Relaxed structures from a DFT study of SF6 adsorbed on α-quartz SiO2(0001) with 9.7 geminal silanols per nm²

They can include metastable forms and reference structures, such as a clean host or a free molecule. Learned potentials proposed many of the starting structures, and made any amorphous part.

A slab (F6H28O84SSi35), relaxed in r2SCAN+rVV10 with the first 56 atoms held:
154
Lattice="12.8783 0 0 -6.4392 11.153 0 0 0 30" pbc="T T F"
O 4.898 0.035 5
H 0.004 0.703 5.009
O 0.299 1.628 5
H 8.283 2.296 5.009
O 8.578 3.221 5
H 3.683 3.89 5.009
O 3.978 4.815 5
H -0.916 5.483 5.009
O -0.621 6.408 5
H 7.363 7.076 5.009
O 7.658 8.001 5
H 2.764 8.669 5.009
O 3.058 9.595 5
H -1.836 10.263 5.009
H 6.634 0.006 5.192
H 2.035 1.599 5.192
H 10.314 3.192 5.192
H 5.714 4.786 5.192
H 1.115 6.379 5.192
H -3.485 7.972 5.192
H 4.794 9.565 5.192
O 7.541 0.274 5.441
O 2.942 1.867 5.441
O -1.658 3.46 5.441
O 6.621 5.053 5.441
O 2.022 6.647 5.441
O -2.578 8.24 5.441
O 5.701 9.833 5.441
Si 4.106 0.968 6.098
Si -0.493 2.562 6.098
Si 7.786 4.155 6.098
Si 3.187 5.748 6.098
Si -1.413 7.341 6.098
Si 6.866 8.935 6.098
Si 2.267 10.528 6.098
O 9.677 0.513 6.697
O 5.077 2.107 6.697
O 0.478 3.7 6.697
O 8.757 5.293 6.697
O 4.157 6.887 6.697
O -0.442 8.48 6.697
O -5.042 10.073 6.697
O -0.869 1.538 7.291
O 7.41 3.131 7.291
O 2.81 4.724 7.291
O -1.789 6.317 7.291
O 6.49 7.911 7.291
O 1.891 9.504 7.291
O -2.709 11.097 7.291
Si 10.744 0.739 7.89
Si 6.144 2.333 7.89
Si 1.545 3.926 7.89
Si -3.054 5.519 7.89
Si 5.224 7.113 7.89
Si 0.625 8.706 7.89
Si -3.974 10.299 7.89
O 6.621 0.913 8.481
O 2.016 2.505 8.482
O 10.299 4.099 8.483
O 5.695 5.692 8.483
O 1.098 7.286 8.486
O -3.503 8.879 8.485
O 4.777 10.472 8.485
O 10.067 1.574 9.096
O 5.467 3.167 9.097
O 0.866 4.761 9.096
O 9.146 6.353 9.096
O 4.544 7.947 9.095
O -0.053 9.541 9.095
O -4.651 11.134 9.096
Si 1.748 1.476 9.698
Si 10.03 3.069 9.698
Si 5.427 4.662 9.698
Si 0.828 6.255 9.7
Si -3.773 7.847 9.699
Si 4.505 9.441 9.698
Si -0.091 11.037 9.696
O 4.895 0.097 10.366
O 0.297 1.682 10.376
O 8.578 3.279 10.373
O 3.976 4.868 10.376
O -0.623 6.466 10.379
O 7.652 8.052 10.373
O 3.053 9.65 10.374
O 7.489 0.12 10.817
O 2.892 1.72 10.814
O -1.705 3.307 10.817
O 6.572 4.902 10.814
O 1.971 6.49 10.819
O -2.631 8.086 10.819
O 5.648 9.676 10.818
Si 4.189 1.034 11.479
Si -0.409 2.624 11.485
Si 7.871 4.223 11.481
Si 3.269 5.809 11.486
Si -1.331 7.408 11.486
Si 6.946 8.994 11.482
Si 2.347 10.592 11.483
O 9.857 0.535 11.985
O 5.257 2.127 11.992
O 0.663 3.715 11.992
O 8.94 5.319 11.985
O 4.339 6.905 11.989
O -0.266 8.507 11.992
O -4.862 10.088 11.982
O 3.735 0.196 12.781
O -0.863 1.798 12.798
O 7.421 3.396 12.794
O 2.822 4.981 12.8
O -1.78 6.581 12.801
O 6.498 8.169 12.798
O 1.899 9.765 12.798
Si 10.765 0.892 13.281
Si 6.176 2.485 13.28
Si 1.573 4.075 13.287
Si -3.031 5.673 13.282
Si 5.249 7.263 13.283
Si 0.649 8.861 13.285
Si -3.954 10.451 13.276
O 6.927 1.236 13.981
O 2.311 2.828 14.007
O -2.291 4.421 13.991
O 5.99 6.014 13.996
O 1.389 7.609 13.993
O -3.217 9.206 14.001
O 5.067 10.794 13.991
H 6.513 0.374 14.186
H 1.903 1.956 14.184
H 10.178 3.554 14.179
H 5.585 5.144 14.183
H 0.981 6.74 14.18
H -3.625 8.336 14.186
H 4.659 9.926 14.181
H 0.6 0.005 14.258
O 1.554 0.2 14.275
H 8.886 1.593 14.277
O 9.84 1.788 14.288
H 4.306 3.179 14.303
O 5.258 3.383 14.295
H -0.307 4.781 14.283
O 0.647 4.977 14.29
H 7.968 6.372 14.282
O 8.922 6.568 14.29
H 3.37 7.965 14.282
O 4.324 8.161 14.291
H -1.225 9.57 14.295
O -0.269 9.759 14.299
F 4.249 0.714 15.523
F 5.938 0.744 16.973
F -1.968 10.226 17.011
S 4.374 0.639 17.102
F 2.811 0.536 17.215
F 4.276 2.207 17.175
F 4.501 0.565 18.666

A slab (F6H28O84SSi35), relaxed in r2SCAN+rVV10 with the first 56 atoms held:
154
Lattice="12.8783 0 0 -6.4392 11.153 0 0 0 30" pbc="T T F"
O 4.898 0.035 5
H 0.004 0.703 5.009
O 0.299 1.628 5
H 8.283 2.296 5.009
O 8.578 3.221 5
H 3.683 3.89 5.009
O 3.978 4.815 5
H -0.916 5.483 5.009
O -0.621 6.408 5
H 7.363 7.076 5.009
O 7.658 8.001 5
H 2.764 8.669 5.009
O 3.058 9.595 5
H -1.836 10.263 5.009
H 6.634 0.006 5.192
H 2.035 1.599 5.192
H 10.314 3.192 5.192
H 5.714 4.786 5.192
H 1.115 6.379 5.192
H -3.485 7.972 5.192
H 4.794 9.565 5.192
O 7.541 0.274 5.441
O 2.942 1.867 5.441
O -1.658 3.46 5.441
O 6.621 5.053 5.441
O 2.022 6.647 5.441
O -2.578 8.24 5.441
O 5.701 9.833 5.441
Si 4.106 0.968 6.098
Si -0.493 2.562 6.098
Si 7.786 4.155 6.098
Si 3.187 5.748 6.098
Si -1.413 7.341 6.098
Si 6.866 8.935 6.098
Si 2.267 10.528 6.098
O 9.677 0.513 6.697
O 5.077 2.107 6.697
O 0.478 3.7 6.697
O 8.757 5.293 6.697
O 4.157 6.887 6.697
O -0.442 8.48 6.697
O -5.042 10.073 6.697
O -0.869 1.538 7.291
O 7.41 3.131 7.291
O 2.81 4.724 7.291
O -1.789 6.317 7.291
O 6.49 7.911 7.291
O 1.891 9.504 7.291
O -2.709 11.097 7.291
Si 10.744 0.739 7.89
Si 6.144 2.333 7.89
Si 1.545 3.926 7.89
Si -3.054 5.519 7.89
Si 5.224 7.113 7.89
Si 0.625 8.706 7.89
Si -3.974 10.299 7.89
O 6.615 0.913 8.484
O 2.018 2.506 8.484
O 10.295 4.098 8.484
O 5.696 5.694 8.486
O 1.096 7.286 8.486
O -3.502 8.879 8.485
O 4.782 10.472 8.482
O 10.066 1.573 9.096
O 5.465 3.168 9.095
O 0.867 4.76 9.096
O 9.144 6.353 9.095
O 4.545 7.948 9.095
O -0.052 9.541 9.096
O -4.652 11.134 9.095
Si 1.749 1.476 9.699
Si 10.026 3.068 9.698
Si 5.426 4.662 9.701
Si 0.826 6.254 9.7
Si -3.774 7.847 9.699
Si 4.508 9.443 9.697
Si -0.092 11.035 9.699
O 4.895 0.088 10.377
O 0.298 1.685 10.376
O 8.575 3.274 10.376
O 3.976 4.873 10.38
O -0.628 6.457 10.373
O 7.652 8.056 10.374
O 3.055 9.656 10.367
O 7.49 0.124 10.816
O 2.893 1.714 10.817
O -1.708 3.307 10.816
O 6.57 4.897 10.82
O 1.968 6.492 10.82
O -2.632 8.082 10.819
O 5.649 9.679 10.818
Si 4.189 1.031 11.486
Si -0.41 2.628 11.482
Si 7.868 4.215 11.486
Si 3.267 5.814 11.488
Si -1.334 7.399 11.484
Si 6.947 8.998 11.484
Si 2.348 10.592 11.481
O 9.855 0.532 11.995
O 5.261 2.123 11.992
O 0.659 3.724 11.986
O 8.937 5.311 11.989
O 4.332 6.913 11.994
O -0.262 8.491 11.985
O -4.861 10.093 11.986
O 3.735 0.205 12.799
O -0.861 1.802 12.796
O 7.42 3.387 12.8
O 2.817 4.987 12.802
O -1.783 6.573 12.799
O 6.498 8.17 12.798
O 1.895 9.752 12.783
Si 10.773 0.89 13.283
Si 6.171 2.481 13.286
Si 1.567 4.08 13.283
Si -3.033 5.668 13.284
Si 5.248 7.266 13.286
Si 0.644 8.857 13.28
Si -3.954 10.451 13.282
O 6.909 1.233 14.004
O 2.306 2.828 13.994
O -2.294 4.419 13.998
O 5.987 6.014 13.994
O 1.377 7.614 14.012
O -3.213 9.201 13.993
O 5.088 10.794 13.983
H 6.501 0.361 14.181
H 1.896 1.96 14.181
H 10.178 3.55 14.186
H 5.579 5.145 14.181
H 0.97 6.743 14.19
H -3.621 8.333 14.181
H 4.675 9.931 14.186
O 1.559 0.195 14.289
H 8.901 1.583 14.302
O 9.854 1.784 14.299
H 4.292 3.186 14.284
O 5.246 3.383 14.291
H -0.313 4.778 14.284
O 0.64 4.976 14.291
H 7.967 6.372 14.283
O 8.921 6.568 14.29
H 3.379 7.98 14.302
O 4.334 8.167 14.3
H -1.243 9.569 14.258
O -0.289 9.764 14.273
H -5.835 11.151 14.277
F 2.411 10.261 15.523
F 8.443 0.716 17.008
F 3.974 10.839 16.997
S 2.477 10.373 17.102
F 2.95 8.875 17.179
F 0.981 9.905 17.192
F 2.546 10.484 18.668

A slab (F6H28O84SSi35), relaxed in r2SCAN+rVV10 with the first 56 atoms held:
154
Lattice="12.8783 0 0 -6.4392 11.153 0 0 0 30" pbc="T T F"
O 4.898 0.035 5
H 0.004 0.703 5.009
O 0.299 1.628 5
H 8.283 2.296 5.009
O 8.578 3.221 5
H 3.683 3.89 5.009
O 3.978 4.815 5
H -0.916 5.483 5.009
O -0.621 6.408 5
H 7.363 7.076 5.009
O 7.658 8.001 5
H 2.764 8.669 5.009
O 3.058 9.595 5
H -1.836 10.263 5.009
H 6.634 0.006 5.192
H 2.035 1.599 5.192
H 10.314 3.192 5.192
H 5.714 4.786 5.192
H 1.115 6.379 5.192
H -3.485 7.972 5.192
H 4.794 9.565 5.192
O 7.541 0.274 5.441
O 2.942 1.867 5.441
O -1.658 3.46 5.441
O 6.621 5.053 5.441
O 2.022 6.647 5.441
O -2.578 8.24 5.441
O 5.701 9.833 5.441
Si 4.106 0.968 6.098
Si -0.493 2.562 6.098
Si 7.786 4.155 6.098
Si 3.187 5.748 6.098
Si -1.413 7.341 6.098
Si 6.866 8.935 6.098
Si 2.267 10.528 6.098
O 9.677 0.513 6.697
O 5.077 2.107 6.697
O 0.478 3.7 6.697
O 8.757 5.293 6.697
O 4.157 6.887 6.697
O -0.442 8.48 6.697
O -5.042 10.073 6.697
O -0.869 1.538 7.291
O 7.41 3.131 7.291
O 2.81 4.724 7.291
O -1.789 6.317 7.291
O 6.49 7.911 7.291
O 1.891 9.504 7.291
O -2.709 11.097 7.291
Si 10.744 0.739 7.89
Si 6.144 2.333 7.89
Si 1.545 3.926 7.89
Si -3.054 5.519 7.89
Si 5.224 7.113 7.89
Si 0.625 8.706 7.89
Si -3.974 10.299 7.89
O 6.617 0.913 8.485
O 2.016 2.505 8.484
O 10.296 4.1 8.486
O 5.695 5.693 8.486
O 1.097 7.286 8.486
O -3.498 8.879 8.482
O 4.776 10.472 8.484
O 10.065 1.574 9.095
O 5.466 3.167 9.096
O 0.866 4.76 9.095
O 9.146 6.354 9.095
O 4.547 7.948 9.096
O -0.052 9.541 9.095
O -4.652 11.133 9.097
Si 1.748 1.475 9.699
Si 10.027 3.068 9.701
Si 5.426 4.661 9.7
Si 0.826 6.254 9.699
Si -3.77 7.849 9.696
Si 4.508 9.442 9.7
Si -0.09 11.036 9.699
O 4.898 0.091 10.377
O 0.296 1.681 10.377
O 8.576 3.279 10.38
O 3.973 4.865 10.375
O -0.626 6.462 10.375
O 7.656 8.063 10.368
O 3.056 9.648 10.378
O 7.493 0.121 10.817
O 2.892 1.714 10.815
O -1.708 3.303 10.819
O 6.569 4.899 10.819
O 1.969 6.489 10.819
O -2.629 8.086 10.817
O 5.652 9.684 10.816
Si 4.19 1.035 11.483
Si -0.41 2.622 11.486
Si 7.867 4.221 11.488
Si 3.266 5.806 11.485
Si -1.332 7.405 11.484
Si 6.948 8.998 11.481
Si 2.35 10.591 11.486
O 9.861 0.53 11.992
O 5.259 2.131 11.987
O 0.659 3.718 11.989
O 8.933 5.32 11.994
O 4.337 6.899 11.987
O -0.262 8.501 11.986
O -4.862 10.091 11.995
O 3.739 0.209 12.797
O -0.858 1.795 12.801
O 7.417 3.394 12.802
O 2.817 4.98 12.8
O -1.78 6.578 12.798
O 6.496 8.159 12.784
O 1.896 9.765 12.799
Si 10.771 0.889 13.287
Si 6.167 2.487 13.284
Si 1.567 4.075 13.285
Si -3.03 5.674 13.286
Si 5.244 7.265 13.281
Si 0.646 8.859 13.282
Si -3.945 10.45 13.284
O 6.906 1.236 13.994
O 2.307 2.826 13.999
O -2.291 4.421 13.994
O 5.978 6.022 14.013
O 1.387 7.609 13.993
O -3.192 9.202 13.985
O 5.07 10.794 14.004
H 6.497 0.368 14.182
H 1.9 1.957 14.187
H 10.179 3.553 14.182
H 5.571 5.151 14.192
H 0.979 6.74 14.182
H -3.605 8.338 14.187
H 4.662 9.922 14.182
O 1.574 0.192 14.299
H 8.892 1.593 14.285
O 9.846 1.79 14.292
H 4.288 3.186 14.285
O 5.241 3.383 14.291
H -0.311 4.78 14.284
O 0.643 4.975 14.291
H 7.978 6.386 14.303
O 8.933 6.574 14.301
H 3.359 7.977 14.26
O 4.313 8.172 14.275
H -1.234 9.559 14.278
O -0.28 9.755 14.289
H -5.818 11.144 14.3
F 7.02 8.666 15.527
F -4.331 9.339 16.999
F 6.533 10.28 16.983
S 7.072 8.807 17.105
F 7.611 7.334 17.21
F 5.598 8.275 17.196
F 7.127 8.948 18.668

A slab (F6H28O84SSi35), relaxed in r2SCAN+rVV10 with the first 56 atoms held:
154
Lattice="12.8783 0 0 -6.4392 11.153 0 0 0 30" pbc="T T F"
O 4.898 0.035 5
H 0.004 0.703 5.009
O 0.299 1.628 5
H 8.283 2.296 5.009
O 8.578 3.221 5
H 3.683 3.89 5.009
O 3.978 4.815 5
H -0.916 5.483 5.009
O -0.621 6.408 5
H 7.363 7.076 5.009
O 7.658 8.001 5
H 2.764 8.669 5.009
O 3.058 9.595 5
H -1.836 10.263 5.009
H 6.634 0.006 5.192
H 2.035 1.599 5.192
H 10.314 3.192 5.192
H 5.714 4.786 5.192
H 1.115 6.379 5.192
H -3.485 7.972 5.192
H 4.794 9.565 5.192
O 7.541 0.274 5.441
O 2.942 1.867 5.441
O -1.658 3.46 5.441
O 6.621 5.053 5.441
O 2.022 6.647 5.441
O -2.578 8.24 5.441
O 5.701 9.833 5.441
Si 4.106 0.968 6.098
Si -0.493 2.562 6.098
Si 7.786 4.155 6.098
Si 3.187 5.748 6.098
Si -1.413 7.341 6.098
Si 6.866 8.935 6.098
Si 2.267 10.528 6.098
O 9.677 0.513 6.697
O 5.077 2.107 6.697
O 0.478 3.7 6.697
O 8.757 5.293 6.697
O 4.157 6.887 6.697
O -0.442 8.48 6.697
O -5.042 10.073 6.697
O -0.869 1.538 7.291
O 7.41 3.131 7.291
O 2.81 4.724 7.291
O -1.789 6.317 7.291
O 6.49 7.911 7.291
O 1.891 9.504 7.291
O -2.709 11.097 7.291
Si 10.744 0.739 7.89
Si 6.144 2.333 7.89
Si 1.545 3.926 7.89
Si -3.054 5.519 7.89
Si 5.224 7.113 7.89
Si 0.625 8.706 7.89
Si -3.974 10.299 7.89
O 6.615 0.913 8.486
O 2.016 2.506 8.485
O 10.301 4.099 8.482
O 5.695 5.692 8.483
O 1.098 7.286 8.485
O -3.503 8.879 8.485
O 4.777 10.472 8.486
O 10.066 1.574 9.095
O 5.467 3.168 9.096
O 0.868 4.761 9.096
O 9.146 6.353 9.096
O 4.546 7.948 9.096
O -0.053 9.541 9.095
O -4.654 11.133 9.095
Si 1.746 1.474 9.699
Si 10.029 3.069 9.697
Si 5.429 4.663 9.699
Si 0.83 6.255 9.7
Si -3.771 7.847 9.7
Si 4.508 9.442 9.7
Si -0.093 11.035 9.7
O 4.894 0.088 10.376
O 0.294 1.683 10.376
O 8.576 3.281 10.367
O 3.978 4.869 10.379
O -0.621 6.463 10.377
O 7.656 8.054 10.378
O 3.057 9.651 10.379
O 7.49 0.119 10.818
O 2.889 1.71 10.818
O -1.709 3.306 10.818
O 6.574 4.905 10.815
O 1.974 6.493 10.817
O -2.627 8.085 10.818
O 5.652 9.678 10.818
Si 4.186 1.03 11.485
Si -0.411 2.626 11.485
Si 7.869 4.219 11.48
Si 3.27 5.811 11.487
Si -1.329 7.405 11.485
Si 6.949 8.997 11.486
Si 2.349 10.594 11.487
O 9.855 0.537 11.991
O 5.254 2.126 11.988
O 0.658 3.721 11.988
O 8.94 5.308 11.994
O 4.341 6.905 11.992
O -0.26 8.502 11.989
O -4.859 10.092 11.989
O 3.738 0.204 12.8
O -0.861 1.8 12.799
O 7.416 3.381 12.783
O 2.817 4.985 12.8
O -1.779 6.578 12.799
O 6.499 8.172 12.801
O 1.898 9.766 12.801
Si 10.767 0.894 13.285
Si 6.167 2.484 13.28
Si 1.567 4.079 13.283
Si -3.029 5.674 13.286
Si 5.251 7.264 13.286
Si 0.649 8.859 13.284
Si -3.951 10.451 13.285
O 6.904 1.236 13.999
O 2.308 2.829 13.995
O -2.287 4.429 14.006
O 5.995 6.016 14
O 1.39 7.609 13.995
O -3.211 9.203 14
O 5.069 10.796 13.995
H 6.495 0.367 14.186
H 1.899 1.96 14.183
H 10.18 3.562 14.195
H 5.587 5.147 14.19
H 0.98 6.741 14.183
H -3.619 8.332 14.182
H 4.66 9.928 14.184
H 0.609 0.001 14.283
O 1.562 0.198 14.29
H 8.891 1.604 14.289
O 9.846 1.793 14.295
H 4.286 3.191 14.272
O 5.241 3.385 14.286
H -0.311 4.781 14.285
O 0.643 4.977 14.291
H 7.973 6.376 14.287
O 8.925 6.581 14.286
H 3.372 7.966 14.286
O 4.326 8.161 14.294
H -1.231 9.559 14.284
O -0.277 9.755 14.292
F 7.927 3.881 15.547
F 6.839 2.636 17.04
F 6.492 4.832 16.961
S 7.755 3.91 17.123
F 8.675 5.183 17.19
F 9.022 2.989 17.268
F 7.587 3.939 18.684
